Relaxed point defects in CuCd2GaTe4 (I-4)

Each is one defect in a periodic cell, named by the atoms that it adds and removes. Nearby atoms may have rearranged, and its site needn't be the most stable one. Unless it was free, the lattice is the bulk crystal's, which may come from another functional.

One Cd vacancy (Cd15Cu8Ga8Te32), relaxed in r2SCAN+rVV10:
63
Lattice="-12.5694 0 0 0 -12.5694 0 18.8541 18.8541 12.3568" pbc="T T T"
Cd -3.125 -9.435 0.012
Cu 0 -6.285 0
Cd -9.445 -3.134 0.012
Cu -6.285 0 0
Cu 0 0 0.029
Te -4.736 -7.652 1.507
Te 1.517 -7.697 1.53
Te -7.834 -4.917 1.507
Te -1.517 -4.872 1.53
Te -4.726 -1.381 1.51
Te 1.547 -1.378 1.539
Te -7.843 1.381 1.51
Te -1.547 1.378 1.539
Ga -3.114 -6.287 3.093
Ga 3.114 -6.282 3.093
Cd -6.287 -3.138 3.092
Cd -6.282 3.138 3.092
Cd -0.092 -3.036 3.2
Ga -3.091 -0.077 3.152
Ga 3.091 0.077 3.152
Cd 0.092 3.036 3.2
Te -4.495 -4.671 4.676
Te 1.753 -4.662 4.676
Te 4.511 -1.595 4.667
Te -4.511 1.595 4.667
Te -1.753 4.662 4.676
Te 4.495 4.671 4.676
Te -1.629 -1.393 4.854
Te 1.629 1.393 4.854
Cu -3.07 -3.077 6.12
Cu 3.07 3.077 6.12
Cd 6.285 0 6.173
Cu 9.492 3.07 6.237
Cd 0 6.285 6.183
Cd 6.285 6.285 6.178
Cu 3.077 9.499 6.237
Te 11.176 1.629 7.502
Te 1.393 10.94 7.502
Te 4.662 1.753 7.681
Te 1.595 4.511 7.69
Te 7.898 4.495 7.68
Te 4.671 8.075 7.68
Te 10.974 8.058 7.69
Te 7.908 10.816 7.681
Ga 12.493 3.091 9.204
Ga 12.646 9.479 9.204
Cd 3.036 12.478 9.157
Cd 9.533 12.661 9.157
Ga 6.282 3.114 9.264
Cd 3.138 6.282 9.265
Cd 9.431 6.287 9.265
Ga 6.287 9.455 9.264
Te 11.188 4.726 10.847
Te 13.95 7.843 10.847
Te 11.191 11.023 10.818
Te 4.872 11.053 10.827
Te 7.697 14.086 10.827
Te 13.948 14.116 10.818
Te 4.917 4.736 10.85
Te 7.652 7.834 10.85
Cd 9.435 9.445 12.345
Cu 12.569 12.569 12.328
Cd 15.704 15.694 12.345
